Relaxed structures from a DFT study of CH2NH adsorbed on Co/Si-terminated CoSi2(110)

They can include metastable forms and reference structures, such as a clean host or a free molecule. Learned potentials proposed many of the starting structures, and made any amorphous part.

A slab (CCo30H3NSi60), relaxed in rev-vdW-DF2 with the first 54 atoms held:
95
Lattice="11.3475 0 0 -3.7825 10.6985 0 0 0 22.5" pbc="T T F"
Co 0 0 6
Si 6.935 0.446 6
Si 9.456 1.337 6
Co 5.043 1.783 6
Si 0.63 2.229 6
Si 3.152 3.12 6
Co -1.261 3.566 6
Si 5.674 4.012 6
Si 8.195 4.904 6
Co 3.783 5.349 6
Si -0.63 5.795 6
Si 1.891 6.687 6
Co -2.522 7.132 6
Si 4.413 7.578 6
Si 6.935 8.47 6
Co 2.522 8.915 6
Si -1.891 9.361 6
Si 0.63 10.253 6
Si 1.261 0.446 7.891
Co 8.195 0.892 7.891
Si 3.783 1.337 7.891
Si 6.304 2.229 7.891
Co 1.891 2.675 7.891
Si 8.826 3.12 7.891
Si 0 4.012 7.891
Co 6.935 4.458 7.891
Si 2.522 4.904 7.891
Si 5.043 5.795 7.891
Co 0.63 6.241 7.891
Si 7.565 6.687 7.891
Si -1.261 7.578 7.891
Co 5.674 8.024 7.891
Si 1.261 8.47 7.891
Si 3.782 9.361 7.891
Co -0.63 9.807 7.891
Si 6.304 10.253 7.891
Co 0 0 9.783
Si 6.935 0.446 9.783
Si 9.456 1.337 9.783
Co 5.043 1.783 9.783
Si 0.63 2.229 9.783
Si 3.152 3.12 9.783
Co -1.261 3.566 9.783
Si 5.674 4.012 9.783
Si 8.195 4.904 9.783
Co 3.783 5.349 9.783
Si -0.63 5.795 9.783
Si 1.891 6.687 9.783
Co -2.522 7.132 9.783
Si 4.413 7.578 9.783
Si 6.935 8.47 9.783
Co 2.522 8.915 9.783
Si -1.891 9.361 9.783
Si 0.63 10.253 9.783
Co 8.179 0.892 11.621
Co 6.924 4.475 11.614
Co 0.625 6.244 11.605
Co 5.72 8.007 11.61
Si 1.248 0.485 11.653
Si 3.79 1.339 11.688
Si 6.298 2.246 11.69
Co 1.901 2.697 11.676
Si 8.814 3.133 11.686
Si -0.021 4.006 11.684
Si 2.532 4.938 11.706
Si 5.026 5.804 11.709
Si -1.287 7.552 11.717
Si 1.292 8.447 11.702
Si 3.806 9.337 11.691
Si 6.294 10.249 11.663
Si 7.621 6.674 11.762
Co -0.65 9.781 11.771
Si 9.426 1.34 13.53
Si 0.553 2.2 13.499
Si 3.219 3.171 13.499
Si -0.525 5.716 13.507
Si 0.781 10.29 13.463
Co 7.531 10.688 13.516
Si 6.982 0.431 13.556
Co 5.071 1.808 13.555
Co 10.04 3.579 13.563
Si 5.701 4.066 13.578
Si 8.081 4.858 13.588
Co 3.768 5.422 13.582
Si 1.794 6.655 13.588
Si 4.564 7.625 13.598
Si 6.899 8.453 13.558
Co 2.582 8.859 13.567
Si -1.983 9.42 13.556
Co 8.86 7.017 13.735
N -1.535 8.3 14.931
H -0.548 8.041 15.071
C -2.486 7.582 15.668
H 7.998 8.146 16.029
H -2.084 6.839 16.361

A slab (CCo30H3NSi60), relaxed in rev-vdW-DF2 with the first 54 atoms held:
95
Lattice="11.3475 0 0 -3.7825 10.6985 0 0 0 22.5" pbc="T T F"
Co 0 0 6
Si 6.935 0.446 6
Si 9.456 1.337 6
Co 5.043 1.783 6
Si 0.63 2.229 6
Si 3.152 3.12 6
Co -1.261 3.566 6
Si 5.674 4.012 6
Si 8.195 4.904 6
Co 3.783 5.349 6
Si -0.63 5.795 6
Si 1.891 6.687 6
Co -2.522 7.132 6
Si 4.413 7.578 6
Si 6.935 8.47 6
Co 2.522 8.915 6
Si -1.891 9.361 6
Si 0.63 10.253 6
Si 1.261 0.446 7.891
Co 8.195 0.892 7.891
Si 3.783 1.337 7.891
Si 6.304 2.229 7.891
Co 1.891 2.675 7.891
Si 8.826 3.12 7.891
Si 0 4.012 7.891
Co 6.935 4.458 7.891
Si 2.522 4.904 7.891
Si 5.043 5.795 7.891
Co 0.63 6.241 7.891
Si 7.565 6.687 7.891
Si -1.261 7.578 7.891
Co 5.674 8.024 7.891
Si 1.261 8.47 7.891
Si 3.782 9.361 7.891
Co -0.63 9.807 7.891
Si 6.304 10.253 7.891
Co 0 0 9.783
Si 6.935 0.446 9.783
Si 9.456 1.337 9.783
Co 5.043 1.783 9.783
Si 0.63 2.229 9.783
Si 3.152 3.12 9.783
Co -1.261 3.566 9.783
Si 5.674 4.012 9.783
Si 8.195 4.904 9.783
Co 3.783 5.349 9.783
Si -0.63 5.795 9.783
Si 1.891 6.687 9.783
Co -2.522 7.132 9.783
Si 4.413 7.578 9.783
Si 6.935 8.47 9.783
Co 2.522 8.915 9.783
Si -1.891 9.361 9.783
Si 0.63 10.253 9.783
Co 8.149 0.884 11.618
Co 1.9 2.696 11.583
Co 6.954 4.45 11.635
Co 0.618 6.213 11.645
Si 1.25 0.478 11.716
Si 3.78 1.358 11.705
Si 6.292 2.231 11.685
Si 8.839 3.09 11.687
Si -0.007 3.981 11.706
Si 2.547 4.911 11.71
Si 5.052 5.788 11.689
Si 7.557 6.676 11.651
Si -1.262 7.576 11.711
Co 5.702 8.027 11.654
Si 1.258 8.443 11.692
Si 3.792 9.355 11.663
Si 6.271 10.273 11.666
Co -0.638 9.813 11.763
Co 11.183 0.197 13.52
Co 5.066 1.888 13.534
Si 3.11 3.116 13.542
Si 8.26 4.812 13.548
Si -0.684 5.718 13.526
Si 1.913 6.676 13.5
Co 8.75 7.066 13.493
Si 4.464 7.542 13.539
Co 2.613 8.88 13.503
Si -2.061 9.381 13.549
Si 0.742 10.274 13.505
Si 6.903 0.454 13.618
Si 9.179 1.288 13.644
Si 0.814 2.296 13.589
Co 10.119 3.392 13.573
Si 5.749 4.071 13.553
Co 3.824 5.336 13.58
Si 6.943 8.58 13.577
N 0.078 10.127 15.099
C -1.291 9.691 15.297
H -1.902 10.441 15.834
H -1.343 8.745 15.87
H 0.65 10.281 15.931

A slab (CCo30H3NSi60), relaxed in rev-vdW-DF2 with the first 54 atoms held:
95
Lattice="11.3475 0 0 -3.7825 10.6985 0 0 0 22.5" pbc="T T F"
Co 0 0 6
Si 6.935 0.446 6
Si 9.456 1.337 6
Co 5.043 1.783 6
Si 0.63 2.229 6
Si 3.152 3.12 6
Co -1.261 3.566 6
Si 5.674 4.012 6
Si 8.195 4.904 6
Co 3.783 5.349 6
Si -0.63 5.795 6
Si 1.891 6.687 6
Co -2.522 7.132 6
Si 4.413 7.578 6
Si 6.935 8.47 6
Co 2.522 8.915 6
Si -1.891 9.361 6
Si 0.63 10.253 6
Si 1.261 0.446 7.891
Co 8.195 0.892 7.891
Si 3.783 1.337 7.891
Si 6.304 2.229 7.891
Co 1.891 2.675 7.891
Si 8.826 3.12 7.891
Si 0 4.012 7.891
Co 6.935 4.458 7.891
Si 2.522 4.904 7.891
Si 5.043 5.795 7.891
Co 0.63 6.241 7.891
Si 7.565 6.687 7.891
Si -1.261 7.578 7.891
Co 5.674 8.024 7.891
Si 1.261 8.47 7.891
Si 3.782 9.361 7.891
Co -0.63 9.807 7.891
Si 6.304 10.253 7.891
Co 0 0 9.783
Si 6.935 0.446 9.783
Si 9.456 1.337 9.783
Co 5.043 1.783 9.783
Si 0.63 2.229 9.783
Si 3.152 3.12 9.783
Co -1.261 3.566 9.783
Si 5.674 4.012 9.783
Si 8.195 4.904 9.783
Co 3.783 5.349 9.783
Si -0.63 5.795 9.783
Si 1.891 6.687 9.783
Co -2.522 7.132 9.783
Si 4.413 7.578 9.783
Si 6.935 8.47 9.783
Co 2.522 8.915 9.783
Si -1.891 9.361 9.783
Si 0.63 10.253 9.783
Co 1.855 2.634 11.594
Co 6.983 4.48 11.621
Co 5.617 8.003 11.621
Co -0.599 9.846 11.593
Si 1.253 0.405 11.706
Co 8.194 0.89 11.69
Si 3.791 1.379 11.705
Si 6.303 2.27 11.69
Si 8.819 3.119 11.655
Si -0.002 4.009 11.706
Si 2.52 4.845 11.7
Si 5.055 5.765 11.681
Si 7.545 6.72 11.675
Si -1.251 7.628 11.711
Si 1.262 8.481 11.697
Si 3.779 9.361 11.668
Si 6.305 10.21 11.684
Co 0.637 6.242 11.769
Si 6.827 0.538 13.539
Si 9.575 1.24 13.527
Co 10.029 3.503 13.489
Co 3.912 5.128 13.53
Si 2.053 6.643 13.514
Co 8.685 7.38 13.521
Co 2.564 8.979 13.499
Si 0.649 10.347 13.543
Co 5.003 1.99 13.577
Si 0.607 2.141 13.553
Si 2.926 3.03 13.585
Si 5.951 4.096 13.644
Si 8.215 5.033 13.599
Si -0.798 5.845 13.555
Si 4.394 7.465 13.609
Si -1.65 9.46 13.606
Co 7.61 10.479 13.572
Si 6.64 8.39 13.652
N 1.371 6.525 15.103
C 0 6.092 15.3
H -0.057 5.126 15.841
H 1.948 6.64 15.938
H -0.596 6.83 15.869

A slab (CCo30H3NSi60), relaxed in rev-vdW-DF2 with the first 54 atoms held:
95
Lattice="11.3475 0 0 -3.7825 10.6985 0 0 0 22.5" pbc="T T F"
Co 0 0 6
Si 6.935 0.446 6
Si 9.456 1.337 6
Co 5.043 1.783 6
Si 0.63 2.229 6
Si 3.152 3.12 6
Co -1.261 3.566 6
Si 5.674 4.012 6
Si 8.195 4.904 6
Co 3.783 5.349 6
Si -0.63 5.795 6
Si 1.891 6.687 6
Co -2.522 7.132 6
Si 4.413 7.578 6
Si 6.935 8.47 6
Co 2.522 8.915 6
Si -1.891 9.361 6
Si 0.63 10.253 6
Si 1.261 0.446 7.891
Co 8.195 0.892 7.891
Si 3.783 1.337 7.891
Si 6.304 2.229 7.891
Co 1.891 2.675 7.891
Si 8.826 3.12 7.891
Si 0 4.012 7.891
Co 6.935 4.458 7.891
Si 2.522 4.904 7.891
Si 5.043 5.795 7.891
Co 0.63 6.241 7.891
Si 7.565 6.687 7.891
Si -1.261 7.578 7.891
Co 5.674 8.024 7.891
Si 1.261 8.47 7.891
Si 3.782 9.361 7.891
Co -0.63 9.807 7.891
Si 6.304 10.253 7.891
Co 0 0 9.783
Si 6.935 0.446 9.783
Si 9.456 1.337 9.783
Co 5.043 1.783 9.783
Si 0.63 2.229 9.783
Si 3.152 3.12 9.783
Co -1.261 3.566 9.783
Si 5.674 4.012 9.783
Si 8.195 4.904 9.783
Co 3.783 5.349 9.783
Si -0.63 5.795 9.783
Si 1.891 6.687 9.783
Co -2.522 7.132 9.783
Si 4.413 7.578 9.783
Si 6.935 8.47 9.783
Co 2.522 8.915 9.783
Si -1.891 9.361 9.783
Si 0.63 10.253 9.783
Co 8.213 0.9 11.594
Co 6.92 4.464 11.619
Co 5.661 8.002 11.609
Si 1.252 8.517 11.648
Si 1.234 0.433 11.692
Si 3.805 1.305 11.658
Si 6.311 2.228 11.683
Co 1.899 2.684 11.736
Si 8.812 3.127 11.687
Si -0.026 4.011 11.695
Si 2.54 4.915 11.694
Si 5.014 5.779 11.737
Si 7.56 6.686 11.688
Si -1.279 7.566 11.696
Si 3.794 9.373 11.667
Co -0.657 9.806 11.663
Si 6.298 10.231 11.684
Co 0.664 6.241 11.764
Si 0.478 2.149 13.433
Si 3.297 3.098 13.449
Si 6.984 0.461 13.519
Co 5.071 1.773 13.54
Si -0.75 5.761 13.489
Co 2.544 8.942 13.512
Si -1.939 9.345 13.498
Si 0.688 10.263 13.506
Si 9.367 1.293 13.574
Co 10.03 3.549 13.566
Si 5.729 4.014 13.573
Si 8.111 4.888 13.564
Si 1.854 6.846 13.583
Co 8.778 7.13 13.568
Si 4.449 7.615 13.552
Si 6.835 8.415 13.569
Co 7.515 10.651 13.564
Co 3.778 5.319 13.677
H 1.52 3.995 14.909
N 2.464 5.871 15.012
C 2.507 4.452 15.11
H 2.881 6.397 15.786
H 2.965 4.083 16.035

A slab (CCo30H3NSi60), relaxed in rev-vdW-DF2 with the first 54 atoms held:
95
Lattice="11.3475 0 0 -3.7825 10.6985 0 0 0 22.5" pbc="T T F"
Co 0 0 6
Si 6.935 0.446 6
Si 9.456 1.337 6
Co 5.043 1.783 6
Si 0.63 2.229 6
Si 3.152 3.12 6
Co -1.261 3.566 6
Si 5.674 4.012 6
Si 8.195 4.904 6
Co 3.783 5.349 6
Si -0.63 5.795 6
Si 1.891 6.687 6
Co -2.522 7.132 6
Si 4.413 7.578 6
Si 6.935 8.47 6
Co 2.522 8.915 6
Si -1.891 9.361 6
Si 0.63 10.253 6
Si 1.261 0.446 7.891
Co 8.195 0.892 7.891
Si 3.783 1.337 7.891
Si 6.304 2.229 7.891
Co 1.891 2.675 7.891
Si 8.826 3.12 7.891
Si 0 4.012 7.891
Co 6.935 4.458 7.891
Si 2.522 4.904 7.891
Si 5.043 5.795 7.891
Co 0.63 6.241 7.891
Si 7.565 6.687 7.891
Si -1.261 7.578 7.891
Co 5.674 8.024 7.891
Si 1.261 8.47 7.891
Si 3.782 9.361 7.891
Co -0.63 9.807 7.891
Si 6.304 10.253 7.891
Co 0 0 9.783
Si 6.935 0.446 9.783
Si 9.456 1.337 9.783
Co 5.043 1.783 9.783
Si 0.63 2.229 9.783
Si 3.152 3.12 9.783
Co -1.261 3.566 9.783
Si 5.674 4.012 9.783
Si 8.195 4.904 9.783
Co 3.783 5.349 9.783
Si -0.63 5.795 9.783
Si 1.891 6.687 9.783
Co -2.522 7.132 9.783
Si 4.413 7.578 9.783
Si 6.935 8.47 9.783
Co 2.522 8.915 9.783
Si -1.891 9.361 9.783
Si 0.63 10.253 9.783
Co 8.179 0.876 11.604
Co 6.937 4.499 11.638
Co 5.701 8.014 11.619
Si 1.246 0.458 11.671
Si 3.811 1.349 11.705
Si 6.301 2.255 11.692
Co 1.913 2.67 11.668
Si 8.785 3.11 11.65
Si 0.005 3.97 11.663
Si 2.515 4.918 11.708
Si 5.02 5.808 11.706
Co 0.603 6.235 11.674
Si -1.259 7.594 11.684
Si 1.277 8.462 11.706
Si 3.795 9.338 11.689
Co -0.621 9.809 11.675
Si 6.309 10.249 11.695
Si 7.625 6.707 11.758
Si -0.709 5.641 13.431
Si 9.385 1.275 13.55
Si 0.568 2.219 13.499
Si 3.185 3.175 13.526
Co 10.002 3.489 13.49
Si -1.941 9.443 13.465
Si 0.708 10.286 13.518
Si 6.972 0.461 13.55
Co 5.073 1.827 13.568
Si 5.699 4.085 13.567
Si 8.147 4.896 13.613
Co 3.751 5.411 13.577
Si 1.817 6.721 13.598
Si 4.514 7.617 13.586
Si 6.927 8.418 13.551
Co 2.57 8.913 13.558
Co 7.551 10.692 13.568
Co -2.354 7.213 13.695
N 0.352 6.281 14.807
C -0.794 7.235 15.101
H -0.375 8.235 15.287
H 0.624 5.701 15.608
H -1.325 6.877 15.995
